Relaxed structures: Cmcm Fe3Al2Si4(010) on P21/c MoO2(010)

3 cells of Fe3Al2Si4(010) on 4 of MoO2(010), with [001] along [102]; the film is strained by +2.0% and −2.3% in the plane and −0.1% along its normal. The learned potential PET-MAD placed the film on the substrate, for up to three pairs of terminations. DFT then relaxed up to 6 Å on each side of the interface, with the rest of the substrate held and the rest of the film rigid, and the same atoms of each slab alone.

The interface (24 Al, 36 Fe, 40 Mo, 80 O and 48 Si atoms), relaxed in r2SCAN+rVV10:
228
Lattice="0.1365 9.7422 0 -11.0676 0 0 0 0 38.4" pbc="T T F"
O -10.906 0.01 7.013
O -5.372 0.01 7.013
O -8.071 4.881 7.013
O -2.537 4.881 7.013
O -6.389 2.703 7.307
O -0.855 2.703 7.307
O -9.087 7.574 7.307
O -3.553 7.574 7.307
Mo -6.162 1.095 8.36
Mo -0.628 1.095 8.36
Mo -8.861 5.966 8.36
Mo -3.327 5.966 8.36
Mo -7.501 3.765 8.457
Mo -1.967 3.765 8.457
Mo -10.199 8.637 8.457
Mo -4.666 8.637 8.457
O -7.832 1.939 9.226
O -2.299 1.939 9.226
O -10.531 6.81 9.226
O -4.997 6.81 9.226
O -9.241 4.236 9.29
O -3.707 4.236 9.29
O -6.406 9.107 9.29
O -0.872 9.107 9.29
O -10.615 1.832 9.683
O -5.081 1.832 9.683
O -7.78 6.703 9.683
O -2.246 6.703 9.683
O -6.333 4.432 9.754
O -0.8 4.432 9.754
O -9.032 9.303 9.754
O -3.498 9.303 9.754
Mo -9.007 1.383 10.776
Mo -3.473 1.383 10.776
Mo -10.313 3.479 10.837
Mo -4.78 3.479 10.837
Mo -6.172 6.254 10.776
Mo -0.638 6.254 10.776
Mo -7.478 8.35 10.837
Mo -1.944 8.35 10.837
O -7.432 0.44 11.717
O -1.898 0.44 11.717
O -10.13 5.311 11.717
O -4.597 5.311 11.717
O -8.682 3.035 11.831
O -3.148 3.035 11.831
O -5.846 7.906 11.831
O -0.313 7.906 11.831
O -10.111 0.585 12.137
O -4.577 0.585 12.137
O -7.276 5.456 12.137
O -1.742 5.456 12.137
O -6.026 2.874 12.224
O -0.492 2.874 12.224
O -8.725 7.745 12.224
O -3.191 7.745 12.224
Mo -6.203 1.039 13.178
Mo -0.669 1.039 13.178
Mo -8.901 5.91 13.178
Mo -3.368 5.91 13.178
Mo -7.563 3.832 13.254
Mo -2.03 3.832 13.254
Mo -10.262 8.703 13.254
Mo -4.728 8.703 13.254
O -7.723 2.003 14.143
O -2.229 1.968 14.18
O -4.929 6.848 14.154
O -10.462 6.854 14.155
O -3.693 4.242 14.262
O -9.21 4.274 14.252
O -6.37 9.136 14.262
O -0.846 9.14 14.279
O -5.103 1.803 14.619
O -10.605 1.87 14.551
O -7.781 6.691 14.587
O -2.283 6.702 14.607
O -6.349 4.396 14.727
O -0.814 4.418 14.708
O -9.007 9.312 14.659
O -3.519 9.268 14.727
Mo -8.944 1.422 15.552
Mo -3.456 1.365 15.636
Mo -10.297 3.5 15.643
Mo -6.139 6.262 15.59
Mo -0.626 6.294 15.576
Mo -4.785 3.439 15.704
Mo -7.447 8.347 15.666
Mo -1.953 8.352 15.711
O -7.486 0.44 16.586
O -1.915 0.462 16.643
O -3.074 3.022 16.649
O -10.085 5.349 16.593
O -4.547 5.316 16.552
O -0.277 7.886 16.644
O -8.677 3.066 16.71
O -5.81 7.867 16.698
O -10.115 0.696 16.883
O -4.561 0.586 17.117
O -7.241 5.484 17.113
O -1.662 5.553 17.12
O -8.655 7.781 17.1
O -0.379 2.97 17.218
O -6.032 2.884 17.258
O -3.15 7.748 17.276
Mo -8.946 5.96 17.945
Mo -0.582 1.139 17.971
Mo -3.435 5.843 17.969
Mo -10.24 8.842 17.975
Mo -6.242 0.989 18.058
Mo -7.715 3.847 18.134
Mo -2.056 3.909 18.059
Mo -4.819 8.679 18.189
O -3.925 4.107 18.849
O -5.034 6.611 19.036
O -6.676 8.917 19.017
O -8.056 1.782 19.114
O -2.346 1.831 19.076
O -10.139 7.132 19.09
O -0.935 9.098 19.138
O -9.449 4.392 19.166
Si -9.275 0.573 19.633
Si -2.164 0.407 20.015
Al -3.676 2.885 20.096
Si -5.017 0.858 20.175
Al -10.949 8 20.471
Si -5.355 6.128 20.613
Si -1.673 4.785 20.662
Al -7.159 8.611 20.735
Al -7.315 1.831 20.832
Si -9.298 4.534 20.823
Al -0.004 1.743 20.936
Al -3.663 8.591 20.991
Fe -9.132 0.302 21.907
Fe -7.24 6.368 21.936
Fe -7.35 3.941 21.995
Fe -1.81 0.27 22.128
Fe -3.569 4 22.144
Fe -10.958 6.274 22.092
Fe -3.597 6.393 22.061
Fe -5.617 0.25 22.18
Fe 0.041 3.898 22.151
Si -5.382 2.573 22.32
Si -9.114 7.733 22.27
Si -1.875 2.543 22.4
Si -9.171 2.563 22.428
Si -1.676 7.721 22.352
Si -5.466 7.748 22.489
Si -5.461 5.108 22.934
Si -9.12 5.207 23.124
Si -1.766 5.182 23.085
Si -10.999 0.244 23.325
Si -7.424 0.265 23.416
Si -3.693 0.306 23.354
Si -7.296 2.851 24.026
Si -7.31 7.419 24.039
Si -3.644 2.847 24.101
Si 0.026 2.795 24.118
Si -10.944 7.427 24.054
Si -3.559 7.476 24.094
Fe -9.108 8.796 24.42
Fe -9.179 1.469 24.471
Fe -5.498 1.497 24.467
Fe -1.82 1.467 24.5
Fe -10.99 5.119 24.519
Fe -7.268 5.147 24.471
Fe -3.637 5.17 24.503
Fe -5.437 8.797 24.507
Fe -1.698 8.795 24.471
Al -9.145 3.748 25.544
Al -5.477 3.758 25.561
Al -1.791 3.762 25.568
Al -9.132 6.52 25.562
Al -5.446 6.542 25.551
Al -1.739 6.531 25.56
Si -11.056 0.269 25.754
Si -7.367 0.269 25.754
Si -3.677 0.269 25.754
Si -10.989 5.142 26.805
Si -7.3 5.142 26.805
Si -3.611 5.142 26.805
Al -9.195 1.628 27.012
Al -5.506 1.628 27.012
Al -1.816 1.628 27.012
Al -9.094 8.658 27.013
Al -5.404 8.658 27.013
Al -1.715 8.658 27.013
Fe -11.058 0.272 28.048
Fe -7.368 0.272 28.048
Fe -3.679 0.272 28.048
Fe -9.175 3.924 28.068
Fe -5.485 3.924 28.068
Fe -1.796 3.924 28.068
Fe -9.116 6.359 28.066
Fe -5.426 6.359 28.066
Fe -1.737 6.359 28.066
Si -11.028 2.572 28.446
Si -7.338 2.572 28.446
Si -3.649 2.572 28.446
Si -10.95 7.707 28.441
Si -7.261 7.707 28.441
Si -3.572 7.707 28.441
Si -10.988 5.14 29.127
Si -7.299 5.14 29.127
Si -3.609 5.14 29.127
Si -9.213 0.271 29.678
Si -5.524 0.271 29.678
Si -1.835 0.271 29.678
Si -9.182 2.815 30.158
Si -5.493 2.815 30.158
Si -1.804 2.815 30.158
Si -9.109 7.466 30.156
Si -5.42 7.466 30.156
Si -1.731 7.466 30.156
Fe -11.038 1.522 30.437
Fe -7.348 1.522 30.437
Fe -3.659 1.522 30.437
Fe -10.944 8.761 30.43
Fe -7.255 8.761 30.43
Fe -3.565 8.761 30.43
Fe -9.144 5.14 30.462
Fe -5.455 5.14 30.462
Fe -1.765 5.14 30.462
Al -7.33 3.811 31.479
Al -3.641 3.811 31.479
Al 0.048 3.811 31.479
Al -10.966 6.47 31.475
Al -7.277 6.47 31.475
Al -3.588 6.47 31.475

The strained slab of Cmcm Fe3Al2Si4(010) alone (24 Al, 36 Fe and 48 Si atoms), relaxed in r2SCAN+rVV10:
108
Lattice="0.1365 9.7422 0 -11.0676 0 0 0 0 25.6" pbc="T T F"
Si -5.64 0.332 6.849
Si -1.948 0.389 6.846
Si -9.335 0.335 6.852
Al -7.469 1.784 7.966
Al -3.783 1.779 8.008
Al -0.09 1.777 8.014
Si -1.911 4.807 8.027
Si -9.26 5.597 8.02
Si -5.504 5.629 8.023
Al -7.364 8.687 8.035
Al -3.66 8.679 7.991
Al 0 8.681 7.996
Fe -7.456 3.998 9.236
Fe -3.795 4.021 9.233
Fe -0.043 4.025 9.249
Fe -7.384 6.421 9.238
Fe -3.633 6.446 9.231
Fe -0.057 6.441 9.244
Fe -9.332 0.336 9.258
Fe -5.638 0.334 9.258
Fe -1.951 0.389 9.266
Si -9.287 2.641 9.544
Si -5.629 2.638 9.541
Si -1.925 2.679 9.564
Si -9.243 7.778 9.556
Si -5.509 7.78 9.558
Si -1.841 7.844 9.562
Si -9.26 5.18 10.35
Si -5.584 5.173 10.347
Si -1.879 5.264 10.365
Si -7.485 0.349 10.539
Si -3.797 0.36 10.541
Si -0.106 0.361 10.542
Si -3.772 2.926 11.249
Si -7.451 2.927 11.25
Si -0.063 2.924 11.256
Si -7.384 7.53 11.25
Si -3.685 7.526 11.254
Si -0.014 7.528 11.259
Fe -9.302 1.563 11.645
Fe -5.621 1.563 11.643
Fe -1.928 1.587 11.644
Fe -9.222 8.873 11.642
Fe -5.523 8.873 11.641
Fe -7.419 5.228 11.683
Fe -3.735 5.227 11.677
Fe -0.031 5.227 11.682
Fe -1.838 8.899 11.655
Al -5.596 3.836 12.749
Al -1.905 3.839 12.736
Al -9.244 6.614 12.739
Al -5.552 6.614 12.736
Al -9.276 3.836 12.751
Al -1.865 6.613 12.753
Si -7.484 0.353 12.934
Si -3.795 0.353 12.934
Si -0.106 0.353 12.934
Si -7.418 5.226 13.985
Si -3.729 5.226 13.985
Si -0.039 5.226 13.985
Al -9.312 1.712 14.193
Al -5.623 1.712 14.193
Al -1.934 1.712 14.193
Al -9.211 8.742 14.193
Al -5.522 8.742 14.193
Al -1.833 8.742 14.193
Fe -7.486 0.356 15.228
Fe -3.797 0.356 15.228
Fe -0.107 0.356 15.228
Fe -9.292 4.007 15.248
Fe -5.603 4.007 15.248
Fe -1.913 4.007 15.248
Fe -9.233 6.443 15.246
Fe -5.544 6.443 15.246
Fe -1.855 6.443 15.246
Si -7.456 2.656 15.626
Si -3.767 2.656 15.626
Si -0.077 2.656 15.626
Si -7.379 7.791 15.621
Si -3.689 7.791 15.621
Si 0 7.791 15.621
Si -7.416 5.224 16.307
Si -3.727 5.224 16.307
Si -0.038 5.224 16.307
Si -9.331 0.355 16.858
Si -5.641 0.355 16.858
Si -1.952 0.355 16.858
Si -9.3 2.899 17.338
Si -5.611 2.899 17.338
Si -1.921 2.899 17.338
Si -9.226 7.55 17.336
Si -5.537 7.55 17.336
Si -1.848 7.55 17.336
Fe -7.466 1.606 17.617
Fe -3.777 1.606 17.617
Fe -0.087 1.606 17.617
Fe -9.261 5.224 17.642
Fe -5.572 5.224 17.642
Fe -1.883 5.224 17.642
Fe -7.372 8.845 17.61
Fe -3.683 8.845 17.61
Fe 0.006 8.845 17.61
Al -7.448 3.895 18.659
Al -3.758 3.895 18.659
Al -0.069 3.895 18.659
Al -7.395 6.554 18.655
Al -3.705 6.554 18.655
Al -0.016 6.554 18.655

The interface (24 Al, 36 Fe, 40 Mo, 80 O and 48 Si atoms), relaxed in r2SCAN+rVV10:
228
Lattice="0.1365 9.7422 0 -11.0676 0 0 0 0 38.4" pbc="T T F"
O -10.906 0.01 6.92
O -5.372 0.01 6.92
O -8.071 4.881 6.92
O -2.537 4.881 6.92
O -6.389 2.703 7.214
O -0.855 2.703 7.214
O -9.087 7.574 7.214
O -3.553 7.574 7.214
Mo -6.162 1.095 8.267
Mo -0.628 1.095 8.267
Mo -8.861 5.966 8.267
Mo -3.327 5.966 8.267
Mo -7.501 3.765 8.363
Mo -1.967 3.765 8.363
Mo -10.199 8.637 8.363
Mo -4.666 8.637 8.363
O -7.832 1.939 9.132
O -2.299 1.939 9.132
O -10.531 6.81 9.132
O -4.997 6.81 9.132
O -9.241 4.236 9.197
O -3.707 4.236 9.197
O -6.406 9.107 9.197
O -0.872 9.107 9.197
O -10.615 1.832 9.589
O -5.081 1.832 9.589
O -7.78 6.703 9.589
O -2.246 6.703 9.589
O -6.333 4.432 9.661
O -0.8 4.432 9.661
O -9.032 9.303 9.661
O -3.498 9.303 9.661
Mo -9.007 1.383 10.682
Mo -3.473 1.383 10.682
Mo -10.313 3.479 10.743
Mo -4.78 3.479 10.743
Mo -6.172 6.254 10.682
Mo -0.638 6.254 10.682
Mo -7.478 8.35 10.743
Mo -1.944 8.35 10.743
O -7.432 0.44 11.624
O -1.898 0.44 11.624
O -10.13 5.311 11.624
O -4.597 5.311 11.624
O -8.682 3.035 11.737
O -3.148 3.035 11.737
O -5.846 7.906 11.737
O -0.313 7.906 11.737
O -10.111 0.585 12.043
O -4.577 0.585 12.043
O -7.276 5.456 12.043
O -1.742 5.456 12.043
O -6.026 2.874 12.13
O -0.492 2.874 12.13
O -8.725 7.745 12.13
O -3.191 7.745 12.13
Mo -6.203 1.039 13.085
Mo -0.669 1.039 13.085
Mo -8.901 5.91 13.085
Mo -3.368 5.91 13.085
Mo -7.563 3.832 13.161
Mo -2.03 3.832 13.161
Mo -10.262 8.703 13.161
Mo -4.728 8.703 13.161
O -7.739 2 14.054
O -2.22 1.978 14.084
O -10.451 6.855 14.113
O -4.901 6.86 14.054
O -9.2 4.284 14.177
O -3.667 4.269 14.179
O -6.377 9.133 14.161
O -0.85 9.13 14.207
O -10.606 1.842 14.468
O -5.088 1.823 14.506
O -7.761 6.698 14.46
O -2.276 6.693 14.532
O -6.314 4.403 14.584
O -0.805 4.434 14.618
O -9.021 9.302 14.569
O -3.526 9.277 14.647
Mo -8.955 1.411 15.456
Mo -3.462 1.393 15.511
Mo -6.112 6.266 15.477
Mo -0.637 6.266 15.548
Mo -10.295 3.478 15.553
Mo -4.761 3.492 15.586
Mo -7.471 8.329 15.552
Mo -1.986 8.325 15.645
O -1.879 0.448 16.548
O -7.399 0.47 16.462
O -4.622 5.3 16.544
O -8.648 3.032 16.601
O -3.096 3.025 16.623
O -10.135 5.319 16.577
O -5.86 7.876 16.588
O -0.327 7.891 16.681
O -10.06 0.619 16.896
O -7.243 5.498 16.858
O -4.554 0.618 17.047
O -0.41 2.942 17.018
O -8.68 7.733 17.023
O -5.976 2.91 17.059
O -1.781 5.521 17.057
O -3.212 7.76 17.251
Mo -0.644 1.063 17.801
Mo -6.274 1.032 17.883
Mo -7.579 3.869 17.917
Mo -8.857 5.885 17.856
Mo -2.093 3.843 17.976
Mo -10.299 8.744 17.952
Mo -3.43 5.857 18.104
Mo -4.907 8.727 18.066
O -6.804 9.216 18.934
O -7.595 2.198 19.006
O -5.266 6.717 18.951
O -3.773 3.905 19.081
O -10.084 6.901 19.076
O -0.839 9.259 19.064
O -1.396 2.316 19.162
O -8.281 4.804 19.516
Al -4.132 2.861 20.535
Si -2.244 6.238 20.496
Si -5.805 6.848 20.517
Al -7.636 9.38 20.521
Al -4.166 9.683 20.579
Al -7.992 2.377 20.733
Si -9.894 6.731 20.718
Al -0.716 2.583 20.781
Al -0.632 9.521 20.795
Fe -8.102 4.888 21.642
Fe -9.883 1.194 21.823
Fe -7.845 7.316 21.787
Fe -6.106 1.262 21.91
Fe -0.579 4.905 21.893
Fe -2.532 1.263 21.972
Fe -4.254 4.981 21.981
Fe -4.193 7.314 22.042
Fe -0.585 7.312 21.987
Si -9.861 3.479 22.084
Si -6.106 3.55 22.055
Si -9.719 8.704 22.138
Si -2.456 3.57 22.237
Si -5.965 8.746 22.241
Si -2.433 8.724 22.245
Si -6.134 6.03 22.792
Si -2.387 6.092 22.936
Si -9.811 6.02 22.966
Si -8.003 1.221 23.163
Si -0.64 1.252 23.206
Si -4.331 1.269 23.257
Si -7.983 3.823 23.779
Si -7.899 8.396 23.829
Si -4.303 3.815 23.915
Si -0.583 3.821 23.895
Si -0.533 8.444 23.926
Si -4.212 8.458 23.988
Fe -9.818 2.453 24.243
Fe -7.93 6.091 24.235
Fe -9.858 0.023 24.261
Fe -6.207 0.041 24.311
Fe -6.165 2.495 24.256
Fe -2.452 2.486 24.322
Fe -4.272 6.133 24.335
Fe -2.496 0.053 24.351
Fe -0.566 6.114 24.351
Al -9.782 4.731 25.371
Al -6.145 4.741 25.36
Al -2.427 4.745 25.39
Al -9.752 7.49 25.361
Al -6.1 7.483 25.379
Al -2.381 7.484 25.401
Si -4.32 1.247 25.596
Si -0.637 1.245 25.576
Si -8.006 1.258 25.556
Si -7.942 6.118 26.648
Si -4.253 6.118 26.648
Si -0.564 6.118 26.648
Al -9.836 2.629 26.817
Al -6.147 2.629 26.817
Al -2.458 2.629 26.817
Al -9.737 9.606 26.818
Al -6.048 9.606 26.818
Al -2.358 9.606 26.818
Fe -8.009 1.246 27.875
Fe -4.32 1.246 27.875
Fe -0.631 1.246 27.875
Fe -9.816 4.901 27.916
Fe -6.127 4.901 27.916
Fe -2.438 4.901 27.916
Fe -9.758 7.333 27.914
Fe -6.069 7.333 27.914
Fe -2.379 7.333 27.914
Si -7.979 3.559 28.283
Si -4.29 3.559 28.283
Si -0.601 3.559 28.283
Si -7.906 8.673 28.283
Si -4.217 8.673 28.283
Si -0.528 8.673 28.283
Si -7.941 6.117 28.981
Si -4.252 6.117 28.981
Si -0.562 6.117 28.981
Si -9.854 1.248 29.184
Si -6.165 1.248 29.184
Si -2.476 1.248 29.184
Si -9.819 3.797 30.008
Si -6.13 3.797 30.008
Si -2.44 3.797 30.008
Si -9.757 8.437 30.007
Si -6.068 8.437 30.007
Si -2.379 8.437 30.007
Fe -8.046 0.042 30.296
Fe -4.357 0.042 30.296
Fe -0.668 0.042 30.296
Fe -7.982 2.451 30.3
Fe -4.293 2.451 30.3
Fe -0.603 2.451 30.3
Fe -9.785 6.117 30.329
Fe -6.096 6.117 30.329
Fe -2.407 6.117 30.329
Al -7.967 4.776 31.348
Al -4.278 4.776 31.348
Al -0.589 4.776 31.348
Al -7.923 7.458 31.348
Al -4.233 7.458 31.348
Al -0.544 7.458 31.348
Si -9.856 1.246 31.506
Si -6.167 1.246 31.506
Si -2.477 1.246 31.506

The strained slab of Cmcm Fe3Al2Si4(010) alone (24 Al, 36 Fe and 48 Si atoms), relaxed in r2SCAN+rVV10:
108
Lattice="0.1365 9.7422 0 -11.0676 0 0 0 0 24" pbc="T T F"
Si -2.295 5.813 6.537
Si -9.641 6.424 6.537
Si -5.913 6.444 6.532
Al -7.852 2.627 6.688
Al -4.162 2.636 6.724
Al -0.473 2.636 6.726
Al -7.757 9.674 6.747
Al -4.063 9.682 6.709
Al -0.382 9.683 6.711
Fe -9.719 1.266 7.724
Fe -6.027 1.265 7.724
Fe -2.338 1.303 7.726
Fe -7.839 4.932 7.753
Fe -4.174 4.943 7.76
Fe -0.43 4.946 7.768
Fe -7.774 7.351 7.759
Fe -4.035 7.365 7.752
Fe -0.437 7.362 7.76
Si -6.014 3.579 8.048
Si -9.674 3.58 8.051
Si -2.309 3.613 8.066
Si -9.628 8.691 8.055
Si -5.902 8.691 8.055
Si -2.23 8.747 8.062
Si -9.649 6.116 8.88
Si -5.968 6.112 8.874
Si -2.266 6.181 8.884
Si -7.873 1.278 9.077
Si -4.184 1.282 9.078
Si -0.494 1.282 9.079
Si -7.837 3.861 9.767
Si -4.155 3.854 9.771
Si -0.452 3.854 9.774
Si -7.773 8.447 9.771
Si -4.077 8.444 9.771
Si -0.399 8.444 9.774
Fe -9.745 0.062 10.159
Fe -6.05 0.061 10.157
Fe -2.363 0.08 10.171
Fe -9.691 2.485 10.163
Fe -6.007 2.485 10.162
Fe -2.314 2.501 10.162
Fe -7.805 6.153 10.227
Fe -4.119 6.151 10.219
Fe -0.423 6.151 10.226
Al -9.663 4.771 11.275
Al -5.981 4.772 11.273
Al -2.29 4.772 11.262
Al -9.632 7.529 11.265
Al -5.941 7.528 11.262
Al -2.253 7.527 11.277
Si -7.872 1.284 11.45
Si -4.185 1.275 11.451
Si -0.493 1.274 11.452
Si -7.805 6.15 12.531
Si -4.115 6.15 12.531
Si -0.426 6.15 12.531
Al -9.699 2.661 12.7
Al -6.01 2.661 12.7
Al -2.32 2.661 12.7
Al -9.599 9.638 12.702
Al -5.91 9.638 12.702
Al -2.221 9.638 12.702
Fe -7.872 1.278 13.758
Fe -4.183 1.278 13.758
Fe -0.493 1.278 13.758
Fe -9.679 4.933 13.799
Fe -5.99 4.933 13.799
Fe -2.3 4.933 13.799
Fe -9.62 7.365 13.798
Fe -5.931 7.365 13.798
Fe -2.242 7.365 13.798
Si -7.841 3.591 14.166
Si -4.152 3.591 14.166
Si -0.463 3.591 14.166
Si -7.769 8.705 14.166
Si -4.079 8.705 14.166
Si -0.39 8.705 14.166
Si -7.803 6.148 14.864
Si -4.114 6.148 14.864
Si -0.425 6.148 14.864
Si -9.717 1.28 15.068
Si -6.028 1.28 15.068
Si -2.338 1.28 15.068
Si -9.681 3.829 15.891
Si -5.992 3.829 15.891
Si -2.303 3.829 15.891
Si -9.62 8.469 15.89
Si -5.931 8.469 15.89
Si -2.241 8.469 15.89
Fe -7.909 0.074 16.18
Fe -4.22 0.074 16.18
Fe -0.531 0.074 16.18
Fe -7.844 2.483 16.184
Fe -4.155 2.483 16.184
Fe -0.466 2.483 16.184
Fe -9.648 6.149 16.212
Fe -5.958 6.149 16.212
Fe -2.269 6.149 16.212
Al -7.83 4.808 17.231
Al -4.14 4.808 17.231
Al -0.451 4.808 17.231
Al -7.785 7.49 17.231
Al -4.096 7.49 17.231
Al -0.407 7.49 17.231
Si -9.718 1.278 17.389
Si -6.029 1.278 17.389
Si -2.34 1.278 17.389

The interface (24 Al, 36 Fe, 40 Mo, 80 O and 48 Si atoms), relaxed in r2SCAN+rVV10:
228
Lattice="0.1365 9.7422 0 -11.0676 0 0 0 0 38.4" pbc="T T F"
O -10.906 0.01 6.768
O -5.372 0.01 6.768
O -8.071 4.881 6.768
O -2.537 4.881 6.768
O -6.389 2.703 7.062
O -0.855 2.703 7.062
O -9.087 7.574 7.062
O -3.553 7.574 7.062
Mo -6.162 1.095 8.115
Mo -0.628 1.095 8.115
Mo -8.861 5.966 8.115
Mo -3.327 5.966 8.115
Mo -7.501 3.765 8.211
Mo -1.967 3.765 8.211
Mo -10.199 8.637 8.211
Mo -4.666 8.637 8.211
O -7.832 1.939 8.98
O -2.299 1.939 8.98
O -9.241 4.236 9.045
O -3.707 4.236 9.045
O -10.531 6.81 8.98
O -4.997 6.81 8.98
O -6.406 9.107 9.045
O -0.872 9.107 9.045
O -10.615 1.832 9.437
O -5.081 1.832 9.437
O -7.78 6.703 9.437
O -2.246 6.703 9.437
O -6.333 4.432 9.509
O -0.8 4.432 9.509
O -9.032 9.303 9.509
O -3.498 9.303 9.509
Mo -9.007 1.383 10.531
Mo -3.473 1.383 10.531
Mo -6.172 6.254 10.531
Mo -0.638 6.254 10.531
Mo -10.313 3.479 10.591
Mo -4.78 3.479 10.591
Mo -7.478 8.35 10.591
Mo -1.944 8.35 10.591
O -7.432 0.44 11.472
O -1.898 0.44 11.472
O -10.13 5.311 11.472
O -4.597 5.311 11.472
O -8.682 3.035 11.585
O -3.148 3.035 11.585
O -5.846 7.906 11.585
O -0.313 7.906 11.585
O -10.111 0.585 11.891
O -4.577 0.585 11.891
O -7.276 5.456 11.891
O -1.742 5.456 11.891
O -6.026 2.874 11.979
O -0.492 2.874 11.979
O -8.725 7.745 11.979
O -3.191 7.745 11.979
Mo -6.203 1.039 12.933
Mo -0.669 1.039 12.933
Mo -8.901 5.91 12.933
Mo -3.368 5.91 12.933
Mo -7.563 3.832 13.009
Mo -2.03 3.832 13.009
Mo -10.262 8.703 13.009
Mo -4.728 8.703 13.009
O -7.764 1.977 13.89
O -2.236 1.974 13.914
O -10.445 6.861 13.909
O -4.913 6.86 13.918
O -9.242 4.246 13.978
O -3.703 4.265 14.005
O -6.376 9.128 13.998
O -0.829 9.125 14.027
O -10.627 1.798 14.343
O -5.11 1.808 14.36
O -0.811 4.42 14.436
O -7.775 6.695 14.377
O -2.265 6.718 14.352
O -9.013 9.271 14.438
O -6.364 4.439 14.465
O -3.504 9.264 14.479
Mo -0.622 6.29 15.345
Mo -8.956 1.381 15.352
Mo -3.465 1.37 15.356
Mo -10.304 3.428 15.408
Mo -4.819 3.467 15.43
Mo -6.106 6.296 15.358
Mo -7.425 8.366 15.434
Mo -1.901 8.343 15.467
O -10.133 5.319 16.25
O -7.369 0.485 16.262
O -1.837 0.462 16.298
O -8.588 3.095 16.305
O -3.154 3.044 16.37
O -4.59 5.323 16.367
O -5.756 7.953 16.473
O -0.261 7.858 16.572
O -10.045 0.553 16.814
O -1.725 5.501 16.762
O -4.503 0.609 16.898
O -5.965 2.935 16.916
O -0.455 2.91 16.903
O -7.099 5.563 16.946
O -8.598 7.832 16.969
O -3.069 7.76 17.033
Mo -8.895 5.908 17.494
Mo -0.668 0.938 17.747
Mo -2.114 3.812 17.749
Mo -3.361 5.939 17.739
Mo -6.216 0.966 17.808
Mo -7.56 3.852 17.906
Mo -10.216 8.738 17.992
Mo -4.774 8.71 17.965
O -7.93 1.895 18.415
O -2.23 1.964 18.526
O -9.535 3.999 18.546
O -4.164 4.14 18.942
O -4.976 6.809 18.857
O -6.411 9.204 19.01
O -0.895 9.328 19.043
O -9.572 6.769 19.073
Al -9.329 2.299 19.446
Al -5.355 2.712 19.645
Al -5.467 5.305 19.707
Al -1.661 5.347 19.927
Al -9.246 5.095 19.966
Al -1.754 2.538 20.11
Fe -5.581 0.272 20.585
Fe -7.224 3.979 20.808
Fe -9.265 0.25 20.913
Fe -9.158 7.523 20.898
Fe -5.361 7.495 20.854
Fe -1.731 0.191 20.974
Fe -3.583 3.926 20.961
Fe -1.685 7.529 21.034
Si -7.41 1.671 21.117
Fe -0.005 3.914 21.061
Si -3.679 1.554 21.21
Si -10.962 1.621 21.289
Si -7.273 6.222 21.258
Si -3.536 6.22 21.334
Si 0.087 6.189 21.411
Si -3.58 8.803 21.494
Si -7.265 8.785 21.573
Si -10.88 8.76 21.849
Si -9.112 3.833 22.193
Si -5.456 3.9 22.193
Si -1.799 3.932 22.338
Si -5.534 1.304 22.789
Si -9.156 1.317 22.92
Si -1.812 1.34 22.946
Si -5.428 6.464 22.898
Si -9.091 6.458 22.952
Si -1.743 6.464 23.028
Fe -5.411 8.778 23.192
Fe -7.308 2.692 23.257
Fe -3.677 2.663 23.288
Fe -7.27 5.112 23.303
Fe -9.022 8.76 23.311
Fe -1.736 8.776 23.313
Fe -11.007 2.676 23.361
Fe -10.965 5.109 23.395
Fe -3.609 5.11 23.352
Al -11.032 0.396 24.388
Al -7.324 0.4 24.365
Al -3.707 0.402 24.353
Al -10.921 7.426 24.407
Al -7.236 7.411 24.386
Al -3.598 7.43 24.391
Si -9.149 3.916 24.583
Si -5.454 3.905 24.578
Si -1.761 3.9 24.64
Si -9.078 8.777 25.674
Si -5.389 8.777 25.674
Si -1.7 8.777 25.674
Al -11.01 2.535 25.84
Al -7.321 2.535 25.84
Al -3.632 2.535 25.84
Al -10.973 5.275 25.84
Al -7.284 5.275 25.84
Al -3.595 5.275 25.84
Fe -11.032 0.242 26.916
Fe -7.343 0.242 26.916
Fe -3.654 0.242 26.916
Fe -9.147 3.905 26.877
Fe -5.458 3.905 26.877
Fe -1.769 3.905 26.877
Fe -10.953 7.569 26.916
Fe -7.264 7.569 26.916
Fe -3.575 7.569 26.916
Si -9.179 1.579 27.289
Si -5.49 1.579 27.289
Si -1.801 1.579 27.289
Si -9.116 6.229 27.288
Si -5.427 6.229 27.288
Si -1.737 6.229 27.288
Si -9.081 8.777 28.044
Si -5.391 8.777 28.044
Si -1.702 8.777 28.044
Si -10.992 3.907 28.183
Si -7.303 3.907 28.183
Si -3.614 3.907 28.183
Si -11.031 1.349 28.993
Si -7.342 1.349 28.993
Si -3.653 1.349 28.993
Si -10.957 6.462 28.994
Si -7.268 6.462 28.994
Si -3.579 6.462 28.994
Fe -9.181 2.713 29.29
Fe -5.491 2.713 29.29
Fe -1.802 2.713 29.29
Fe -9.12 5.1 29.293
Fe -5.431 5.1 29.293
Fe -1.742 5.1 29.293
Fe -10.926 8.776 29.335
Fe -7.237 8.776 29.335
Fe -3.548 8.776 29.335
Al -9.199 0.473 30.522
Al -5.51 0.473 30.522
Al -1.821 0.473 30.522
Si -10.993 3.91 30.499
Si -7.304 3.91 30.499
Si -3.615 3.91 30.499
Al -9.1 7.333 30.527
Al -5.411 7.333 30.527
Al -1.722 7.333 30.527
Si -10.922 8.772 31.644
Si -7.233 8.772 31.644
Si -3.544 8.772 31.644
